Relaxed surfaces of Sr3Sc2O6 (I4/mmm)

Miller indices refer to the conventional cell with roughly a = 4.0 Å, c = 19.9 Å. A slab's termination, or an adsorbate's site, needn't be the most stable one. Unless it was free, the lattice is the bulk crystal's, which may come from another functional.

A (001) slab with Sr2O2 beyond the crystal's formula (14 O, 4 Sc and 8 Sr atoms), relaxed in r2SCAN:
26
Lattice="4.0565 0 0 0 8.113 0 0 0 28.7483" pbc="T T F"
O 2.028 2.096 9.076
Sr 0 0.302 9.489
Sr 0 3.693 9.491
O 0 6.046 10.41
O 2.028 8.069 10.941
O 2.028 4.059 11.149
Sc 2.028 6.08 11.204
O 0 1.989 11.275
Sc 2.028 1.994 11.284
Sr 0 3.969 13.008
Sr 0 0.095 13.136
O 2.028 6.166 13.186
O 2.028 1.917 13.373
O 0 4.168 15.375
Sr 2.028 5.989 15.613
O 0 8.032 15.562
Sr 2.028 2.115 15.74
Sc 0 0.004 17.544
Sc 0 4.09 17.465
O 2.028 4.096 17.474
O 0 2.026 17.599
O 0 6.128 17.808
O 2.028 0.039 18.339
Sr 2.028 2.392 19.257
Sr 2.028 5.783 19.259
O 0 3.988 19.672

A (001) slab (12 O, 4 Sc and 6 Sr atoms), relaxed in r2SCAN:
22
Lattice="4.0565 0 0 0 4.0565 0 0 0 33.4096" pbc="T T F"
O 0 0 7.725
Sr 2.028 2.028 8.091
Sc 0 0 9.644
O 2.028 0 10.022
O 0 2.028 10.022
Sr 2.028 2.028 11.691
O 2.028 0 13.346
O 0 2.028 13.346
Sc 0 0 13.723
Sr 2.028 2.028 15.323
O 0 0 15.676
O 2.028 2.028 17.733
Sr 0 0 18.086
Sc 2.028 2.028 19.687
O 2.028 0 20.064
O 0 2.028 20.064
Sr 0 0 21.718
O 2.028 0 23.388
O 0 2.028 23.388
Sc 2.028 2.028 23.765
Sr 0 0 25.318
O 2.028 2.028 25.685

A (001) slab (24 O, 8 Sc and 12 Sr atoms), relaxed in r2SCAN:
44
Lattice="4.0565 0 0 0 8.113 0 0 0 35.4669" pbc="T T F"
Sr 0 0 7.923
O 2.028 0 8.918
O 0 1.889 9.359
O 0 6.224 9.359
Sc 2.028 2.049 9.716
Sc 2.028 6.064 9.716
O 2.028 4.056 9.835
Sr 0 4.056 11.251
Sr 0 0 11.449
O 2.028 1.733 11.649
O 2.028 6.38 11.649
O 0 4.056 13.695
O 0 0 13.816
Sr 2.028 1.997 14.083
Sr 2.028 6.116 14.083
Sc 0 4.056 15.659
Sc 0 0 15.753
O 2.028 4.056 16.031
O 2.028 0 16.123
O 0 2.037 16.078
O 0 6.076 16.078
Sr 2.028 2.028 17.733
Sr 2.028 6.085 17.733
O 2.028 4.056 19.344
O 2.028 0 19.436
O 0 2.019 19.389
O 0 6.094 19.389
Sc 0 4.056 19.714
Sc 0 0 19.808
Sr 2.028 2.06 21.384
Sr 2.028 6.053 21.384
O 0 4.056 21.651
O 0 0 21.772
O 2.028 2.323 23.818
O 2.028 5.79 23.818
Sr 0 4.056 24.018
Sr 0 0 24.216
O 2.028 0 25.632
Sc 2.028 2.007 25.751
Sc 2.028 6.106 25.751
O 0 2.168 26.108
O 0 5.945 26.108
O 2.028 4.056 26.549
Sr 0 4.056 27.544

A (001) slab with Sr4O8 beyond the crystal's formula (20 O, 4 Sc and 10 Sr atoms), relaxed in r2SCAN:
34
Lattice="4.0565 0 0 0 8.113 0 0 0 32.1521" pbc="T T F"
Sr 3.561 0 9.79
Sr 0.482 4.053 9.789
O 1.482 1.532 9.902
O 2.569 2.536 9.881
O 2.558 5.58 9.902
O 1.48 6.596 9.883
O 0.256 4.054 12.109
O 3.789 8.111 12.108
Sr 2.04 2.04 12.387
Sr 2.022 6.091 12.386
Sc 4.006 0.002 14.05
Sc 0.051 4.058 14.051
O 1.989 0.001 14.437
O 0.001 2.029 14.407
O 2.067 4.056 14.434
O 0 6.086 14.407
Sr 2.028 2.028 16.076
Sr 2.028 6.085 16.076
O 1.989 0 17.718
O 4.056 2.028 17.745
O 2.068 4.056 17.715
O 0 6.083 17.745
Sc 0.05 4.055 18.102
Sc 4.005 8.111 18.101
Sr 2.016 2.017 19.765
Sr 2.035 6.079 19.766
O 3.8 0.003 20.043
O 0.268 4.059 20.044
O 1.487 1.52 22.271
O 2.575 2.525 22.25
O 2.576 5.574 22.269
O 1.499 6.59 22.25
Sr 3.574 0.004 22.363
Sr 0.496 4.057 22.362

A (001) slab with Sr beyond the crystal's formula (6 O, 2 Sc and 4 Sr atoms, net moment 2 μB), relaxed in r2SCAN:
12
Lattice="4.0565 0 0 0 4.0565 0 0 0 25.4335" pbc="T T F"
Sr 0 0 7.809
O 2.028 0 9.347
O 0 2.028 9.347
Sc 2.028 2.028 9.675
Sr 0 0 11.37
O 2.028 2.028 11.665
O 0 0 13.768
Sr 2.028 2.028 14.064
Sc 0 0 15.759
O 2.028 0 16.087
O 0 2.028 16.087
Sr 2.028 2.028 17.624
